Relaxed structures: I4/mmm MoSi2(001) on I4/mmm WSi2(001)

1 cell of MoSi2(001) on 1 of WSi2(001), with [010] along [100]; the film is strained by +0.2% and +0.2% in the plane and +0.2% along its normal. The learned potential PET-MAD placed the film on the substrate, for up to three pairs of terminations. DFT then relaxed up to 6 Å on each side of the interface, with the rest of the substrate held and the rest of the film rigid, and the same atoms of each slab alone.

The slab of I4/mmm WSi2(001) alone (6 Si and 3 W atoms), relaxed in r2SCAN+rVV10:
9
Lattice="3.2036 0 0 0 3.2036 0 0 0 24" pbc="T T F"
Si 1.607 1.6 6.878
W 0.003 3.203 8.155
Si 1.605 1.6 9.405
Si 0.001 3.203 10.71
W 1.602 1.602 12
Si 0 0 13.295
Si 1.6 1.602 14.592
W 3.202 0 15.877
Si 1.6 1.602 17.086
